Relaxed surfaces of MgMo3N4 (P63mc)

Miller indices refer to the conventional cell with roughly a = 5.8 Å, c = 5.6 Å. A slab's termination, or an adsorbate's site, needn't be the most stable one. Unless it was free, the lattice is the bulk crystal's, which may come from another functional.

A (10-11) slab (6 Mg, 18 Mo and 24 N atoms), relaxed in PBEsol with the first 16 atoms held:
48
Lattice="5.7897 0 0 2.8949 7.4211 0 0 0 24.5849" pbc="T T F"
N 4.303 6.449 10.986
N 7.276 6.449 10.986
Mg 2.895 0.625 11.285
Mo 4.48 4.335 11.393
Mo 7.099 4.335 11.393
Mo 5.79 0.571 11.452
N 1.408 2.205 11.569
N 4.381 2.205 11.569
N 2.895 4.801 12.785
N 5.79 4.95 12.982
Mg 2.895 2.641 13.134
Mo 5.79 2.803 13.066
Mo 4.204 6.46 13.124
Mo 7.375 6.46 13.124
N 2.895 0.465 13.467
N 5.79 0.675 13.598
N 1.503 2.53 7.388
N 4.287 2.53 7.388
Mg 5.79 4.099 7.435
Mo 1.321 0.294 7.731
Mo 4.469 0.294 7.731
Mo 2.895 3.878 7.78
N 4.288 5.708 7.831
N 7.291 5.708 7.831
N 2.895 0.8 9.068
N 5.79 0.893 9.201
Mo 2.895 6.206 9.298
Mo 1.579 2.447 9.397
Mo 4.211 2.447 9.397
Mg 5.79 6.031 9.415
N 5.79 3.88 9.785
N 2.895 4.051 9.867
N 1.426 3.047 14.714
N 4.364 3.047 14.714
Mg 2.895 4.658 14.922
Mo 5.79 4.61 15.138
Mo 1.498 0.927 15.176
Mo 4.292 0.927 15.176
N 4.365 6.216 15.24
N 7.215 6.216 15.24
N 5.79 1.466 16.504
Mo 5.79 6.866 16.642
N 2.895 1.512 16.678
Mo 1.345 3.159 16.74
Mo 4.444 3.159 16.74
Mg 2.895 6.435 16.948
N 2.895 4.333 17.068
N 5.79 4.702 17.196

A (10-10) slab (6 Mg, 18 Mo and 24 N atoms), relaxed in PBEsol with the first 19 atoms held:
48
Lattice="5.471 0 0 0 5.7897 0 0 0 28.8091" pbc="T T F"
N 4.307 2.895 11.491
N 1.328 1.487 12.304
N 1.328 4.303 12.304
Mo 2.78 2.895 13.003
Mg 2.707 0 13.162
Mg 5.443 0 13.162
Mo 0.045 2.895 13.322
N 4.064 1.487 14.021
N 4.064 4.303 14.021
N 1.571 2.895 14.834
N 1.328 0 14.879
Mo 0.045 1.585 15.59
Mo 0.045 4.204 15.59
Mo 2.78 1.31 15.749
Mo 2.78 4.48 15.749
N 4.307 0 16.505
N 4.064 2.895 16.46
N 1.328 1.408 17.318
N 1.328 4.381 17.318
N 1.449 1.392 7.498
N 1.449 4.398 7.498
Mo 2.571 0 8.009
Mg 0.105 2.895 8.076
Mg 2.736 2.895 8.126
Mo 0.01 0 8.347
N 4.104 1.442 8.965
N 4.104 4.348 8.965
N 1.58 0 9.855
N 1.316 2.895 9.903
Mo 0.026 1.325 10.581
Mo 0.026 4.465 10.581
Mo 2.78 1.582 10.723
Mo 2.78 4.208 10.723
N 4.059 0 11.455
Mo 2.805 0 18.091
Mg 2.688 2.895 18.159
Mg 5.445 2.895 18.193
Mo 0.055 0 18.313
N 4.057 1.441 19.015
N 4.057 4.349 19.015
N 1.546 0 19.859
N 1.339 2.895 19.938
Mo 0.04 1.269 20.62
Mo 0.04 4.521 20.62
Mo 2.853 1.625 20.698
Mo 2.853 4.165 20.698
N 4.083 0 21.338
N 4.271 2.895 21.415

A (20-21) slab (10 Mg, 30 Mo and 40 N atoms), relaxed in PBEsol with the first 25 atoms held:
80
Lattice="5.7897 0 0 2.8949 12.0361 0 0 0 25.8613" pbc="T T F"
N 2.895 2.321 10.853
N 4.303 8.311 10.915
N 7.276 8.311 10.915
Mo 2.895 9.922 10.884
N 5.79 2.523 10.995
Mo 5.79 0.505 11.734
Mg 2.895 0.372 11.848
Mo 4.48 6.424 11.951
Mo 7.099 6.424 11.951
N 1.408 4.45 12.773
N 4.381 4.45 12.773
N 5.79 10.44 12.834
Mo 4.204 8.977 12.946
Mo 7.375 8.977 12.946
N 2.895 10.68 12.895
Mg 2.895 2.859 12.988
N 2.895 7.294 13.132
N 1.408 1.248 13.194
N 4.381 1.248 13.194
Mo 5.79 2.859 13.163
N 5.79 7.497 13.274
Mo 5.79 5.479 14.013
Mg 2.895 5.346 14.127
Mo 4.48 11.397 14.23
Mo 7.099 11.397 14.23
N 5.79 9.943 7.272
Mg 5.79 2.44 7.498
Mo 4.35 8.516 7.565
Mo 7.23 8.516 7.565
N 5.79 0.509 8.186
N 4.28 6.595 8.222
N 7.3 6.595 8.222
Mg 5.79 5.123 8.354
Mo 4.421 11.053 8.386
Mo 7.158 11.053 8.386
N 2.895 0.58 8.472
N 1.429 3.485 8.619
N 4.361 3.485 8.619
N 2.895 9.488 8.615
Mo 2.895 4.928 8.657
Mo 2.895 7.542 9.429
Mg 5.79 7.411 9.632
Mo 1.364 1.422 9.663
Mo 4.425 1.422 9.663
N 4.294 11.494 10.477
N 7.286 11.494 10.477
Mo 1.566 3.977 10.638
Mo 4.224 3.977 10.638
N 5.79 5.469 10.574
N 2.895 5.663 10.591
Mg 5.79 9.941 10.678
N 4.379 9.444 15.048
N 7.2 9.444 15.048
N 2.895 3.424 15.107
N 5.79 3.602 15.146
Mo 1.322 1.925 15.231
Mo 4.468 1.925 15.231
Mg 2.895 7.887 15.23
N 5.79 0.249 15.35
Mo 5.79 7.858 15.42
N 2.895 0.476 15.526
N 4.371 6.24 15.486
N 7.209 6.24 15.486
Mo 5.79 10.418 16.341
Mo 1.465 4.346 16.552
Mo 4.325 4.346 16.552
Mg 2.895 10.173 16.852
N 1.513 2.399 17.344
N 4.277 2.399 17.344
Mo 4.446 6.939 17.389
Mo 7.133 6.939 17.389
N 2.895 8.151 17.363
N 5.79 8.525 17.371
Mo 2.895 0.619 17.593
Mg 5.79 0.879 17.624
N 5.79 5.288 17.599
N 4.387 11.442 17.608
N 7.192 11.442 17.608
N 2.895 5.351 17.817
Mo 2.895 3.375 18.34

A (30-31) slab (14 Mg, 42 Mo and 56 N atoms), relaxed in PBEsol with the first 43 atoms held:
112
Lattice="5.7897 0 0 2.8949 17.1618 0 0 0 26.4707" pbc="T T F"
Mo 4.204 15.03 11.134
Mo 7.375 15.03 11.134
Mg 2.895 6.357 11.189
N 2.895 13.388 11.542
N 4.381 10.521 11.563
N 7.198 10.521 11.563
N 5.79 13.607 11.656
Mg 2.895 8.973 11.988
Mo 1.585 0.438 12.085
Mo 4.204 0.438 12.085
Mo 5.79 8.996 12.161
N 2.895 4.536 12.427
N 1.408 7.403 12.406
N 4.381 7.403 12.406
N 5.79 4.782 12.455
Mo 1.31 3.101 12.732
Mo 4.48 3.101 12.732
Mo 5.79 11.705 12.656
Mg 2.895 11.589 12.787
N 5.79 1.458 13.14
N 4.381 15.753 13.162
N 7.198 15.753 13.162
N 2.895 1.678 13.254
Mg 2.895 14.205 13.586
Mo 1.585 5.671 13.684
Mo 4.204 5.671 13.684
Mo 5.79 14.228 13.76
N 2.895 9.769 14.026
N 4.381 12.635 14.004
N 7.198 12.635 14.004
N 5.79 10.014 14.054
Mo 4.48 8.333 14.331
Mo 7.099 8.333 14.331
Mo 5.79 16.937 14.254
Mg 2.895 16.821 14.385
N 5.79 6.691 14.739
N 1.487 3.824 14.76
N 4.303 3.824 14.76
N 2.895 6.91 14.853
Mg 5.79 2.275 15.185
Mo 4.204 10.903 15.282
Mo 7.375 10.903 15.282
Mo 2.895 2.299 15.358
N 2.895 3.27 7.016
Mo 1.453 1.884 7.464
Mo 4.337 1.884 7.464
N 5.79 5.932 7.754
N 2.895 6.104 7.821
Mo 1.523 4.547 7.973
Mo 4.266 4.547 7.973
N 1.393 0.077 8.364
N 4.397 0.077 8.364
N 5.79 2.997 8.359
Mg 5.79 15.655 8.637
Mo 1.296 7.07 8.913
Mo 4.494 7.07 8.913
Mo 2.895 15.663 9.039
N 5.79 11.19 9.329
N 2.895 11.376 9.298
N 4.309 14.23 9.271
N 7.27 14.23 9.271
Mo 5.79 1.188 9.438
Mg 2.895 1.045 9.643
Mo 4.186 9.848 9.635
Mo 7.394 9.848 9.635
N 2.895 8.196 9.873
N 1.422 5.261 9.975
N 4.368 5.261 9.975
N 5.79 8.328 10.031
Mo 4.5 12.446 10.311
Mo 7.08 12.446 10.311
Mg 2.895 3.725 10.37
Mo 5.79 3.769 10.517
N 1.428 2.181 10.83
N 4.362 2.181 10.83
N 5.79 16.464 10.859
N 2.895 16.686 10.852
Mo 5.79 6.456 11.09
N 1.471 0.712 15.631
N 4.319 0.712 15.631
N 2.895 15.041 15.638
N 5.79 15.228 15.641
Mo 2.895 4.96 15.899
Mo 4.468 13.57 15.958
Mo 7.111 13.57 15.958
N 5.79 11.937 16.279
Mg 5.79 4.778 16.429
N 4.338 9.109 16.412
N 7.242 9.109 16.412
N 2.895 12.164 16.418
Mg 5.79 7.519 16.769
Mo 2.895 7.362 16.895
N 1.512 6.141 17.043
N 4.278 6.141 17.043
Mo 4.29 16.135 16.958
Mo 7.29 16.135 16.958
N 5.79 2.86 17.235
N 2.895 3.23 17.196
Mo 1.547 1.667 17.423
Mo 4.243 1.667 17.423
Mo 2.895 10.216 17.426
Mg 5.79 10.296 17.699
N 2.895 0.065 17.887
N 4.264 14.291 17.939
N 7.316 14.291 17.939
N 5.79 0.153 18.076
Mo 2.895 12.582 18.44
N 4.296 11.381 18.644
N 7.283 11.381 18.644
Mg 5.79 12.901 18.584
Mo 2.895 15.445 18.906
Mg 5.79 16.1 19.688

A (11-22) slab (12 Mg, 36 Mo and 48 N atoms), relaxed in PBEsol with the first 40 atoms held:
96
Lattice="7.9657 0 0 0 10.0281 0 0 0 26.6862" pbc="T T F"
Mo 0.732 2.427 11.233
Mo 4.715 2.587 11.233
N 2.566 6.731 11.266
N 6.549 8.312 11.266
N 2.733 1.671 11.443
N 6.716 3.343 11.443
Mo 0.532 7.441 11.422
Mo 4.515 7.601 11.422
N 5.525 5.872 12.234
N 1.542 9.17 12.234
Mg 7.496 0 12.269
N 5.468 0.858 12.288
N 1.485 4.156 12.288
Mg 3.513 5.014 12.269
Mo 7.546 5.173 12.322
Mo 3.563 9.869 12.322
Mo 6.594 7.441 13.221
Mo 2.611 7.601 13.221
N 0.462 1.717 13.255
N 4.445 3.297 13.255
Mo 6.394 2.427 13.411
Mo 2.411 2.587 13.411
N 0.629 6.685 13.431
N 4.612 8.357 13.431
N 3.421 0.858 14.222
N 7.404 4.156 14.222
Mg 1.409 0 14.257
Mo 5.442 0.159 14.31
Mo 1.459 4.855 14.31
Mg 5.392 5.014 14.257
N 3.364 5.872 14.276
N 7.347 9.17 14.276
Mo 4.49 2.427 15.209
Mo 0.507 2.587 15.209
N 6.323 6.731 15.243
N 2.341 8.312 15.243
N 6.49 1.671 15.42
N 2.508 3.343 15.42
Mo 4.29 7.441 15.399
Mo 0.307 7.601 15.399
N 7.051 6.771 7.316
N 3.068 8.272 7.316
Mo 4.813 7.452 7.484
Mo 0.83 7.59 7.484
Mg 3.843 0.096 8.162
Mg 7.826 4.918 8.162
N 1.953 5.849 8.265
N 5.936 9.193 8.265
N 1.809 0.873 8.419
N 5.792 4.141 8.419
Mo 3.864 5.227 8.353
Mo 7.847 9.815 8.353
Mo 2.927 7.467 9.189
Mo 6.91 7.575 9.189
N 4.732 1.721 9.355
Mo 2.562 2.381 9.444
Mo 6.545 2.633 9.444
N 0.749 3.293 9.355
N 4.877 6.668 9.387
N 0.894 8.374 9.387
N 7.669 0.874 10.231
N 3.686 4.14 10.231
Mo 1.689 0.17 10.329
Mo 5.671 4.845 10.329
Mg 1.665 5.02 10.257
N 7.602 5.882 10.32
N 3.619 9.16 10.32
Mg 5.648 10.022 10.257
Mg 3.288 0.032 16.193
Mg 7.271 4.983 16.193
N 1.301 5.855 16.167
N 5.284 9.187 16.167
N 1.261 0.838 16.287
N 5.244 4.176 16.287
Mo 3.293 5.193 16.354
Mo 7.276 9.849 16.354
N 4.178 1.702 17.239
N 0.195 3.312 17.239
Mo 6.431 7.482 17.188
Mo 2.448 7.56 17.188
Mo 2.133 2.492 17.4
Mo 6.116 2.522 17.4
N 4.378 6.703 17.39
N 0.395 8.339 17.39
Mo 1.315 0.163 18.211
N 7.175 0.864 18.201
N 3.192 4.15 18.201
Mo 5.297 4.851 18.211
N 6.986 5.868 18.151
N 3.003 9.174 18.151
Mg 1.013 5.192 18.259
Mg 4.996 9.85 18.259
Mo 0.262 2.332 19.054
Mo 4.245 2.682 19.054
N 2.201 1.711 19.324
N 6.184 3.303 19.324

A (21-31) slab (12 Mg, 36 Mo and 48 N atoms), relaxed in PBEsol with the first 41 atoms held:
96
Lattice="7.9657 0 0 -2.5546 11.1341 0 0 0 26.2505" pbc="T T F"
N 2.958 1.29 10.919
Mo 2.636 3.459 10.988
Mg 1.409 8.858 10.992
Mo 6.619 3.387 11.13
N 5.3 10.988 11.105
N 2.733 5.593 11.217
Mo 5.442 8.833 11.158
N 0.687 2.928 11.694
N 3.421 8.44 11.743
Mo 0.732 5.065 11.798
Mo -0.645 10.752 11.769
Mo 4.715 4.993 11.94
Mg 3.288 10.633 11.887
N 5.694 1.677 12.025
N 0.462 7.19 12.073
N 6.716 4.84 12.71
N 1.26 10.263 12.662
Mg -0.245 1.274 12.783
Mo -1.572 7.009 12.778
Mo 3.788 1.25 12.949
N 3.646 3.405 12.896
Mo 2.411 6.937 12.92
N -1.475 9.143 13.008
N 1.768 0.856 13.533
N 4.445 6.478 13.485
Mo 5.667 3.168 13.56
Mo 4.49 8.615 13.588
Mg 1.634 3.049 13.678
Mo 0.507 8.543 13.731
N 1.485 5.228 13.816
N 4.219 10.74 13.864
N -0.393 2.68 14.453
N 2.508 8.391 14.5
Mg 3.513 4.825 14.574
Mo 2.185 10.559 14.569
Mo -0.42 4.8 14.74
N -0.562 6.955 14.687
Mo -1.797 10.488 14.711
N 4.837 1.56 14.799
N 0.236 10.028 15.276
Mo 1.459 6.719 15.351
N 3.315 10.684 7.395
Mo 5.724 1.413 7.698
N 3.908 1.372 8.222
Mg 3.55 3.485 8.238
Mo 2.659 9.094 8.469
N 0.91 0.101 8.598
N 3.672 5.627 8.613
Mo 4.493 10.916 9.099
N 1.729 3.243 9.184
Mg 5.667 5.178 9.2
N 4.47 8.796 9.176
N 6.859 1.931 9.339
N 1.633 7.475 9.289
Mo 0.181 11.031 9.346
Mo 1.68 5.256 9.46
Mo 3.595 7.107 9.838
N 2.217 10.452 9.872
Mo 4.92 1.45 10.034
Mo 0.927 1.524 10.046
N -0.319 5.031 9.976
Mg -0.392 7.216 10.043
N 4.689 3.591 10.285
N -0.581 9.32 10.326
N 5.535 6.719 10.831
N 5.536 4.415 15.315
Mo 2.803 1.058 15.397
Mg 5.443 6.599 15.398
Mo 6.796 1.011 15.564
N 2.586 3.195 15.647
N 5.286 8.75 15.579
N 3.494 6.275 16.223
N 0.821 0.783 16.333
Mo 3.39 8.321 16.445
Mg -0.712 8.406 16.438
N 3.204 10.457 16.392
Mo 0.587 2.95 16.47
Mo 4.589 2.87 16.458
N 0.616 5.126 16.548
N 6.579 2.522 17.034
Mo 6.61 4.609 17.104
Mo 5.091 10.334 17.072
N 3.671 1.269 17.389
Mo 2.606 4.667 17.377
Mg 1.288 10.37 17.366
N -1.445 6.607 17.636
Mo 0.625 6.683 17.918
Mo 4.541 6.548 17.973
N 4.593 4.299 18.063
N 1.662 3.078 18.213
N 0.772 8.619 18.292
N 4.408 8.646 18.267
Mg 6.257 1.244 18.669
Mo 3.471 2.668 18.657
N 2.483 6.19 18.736
Mo 2.611 8.121 18.87
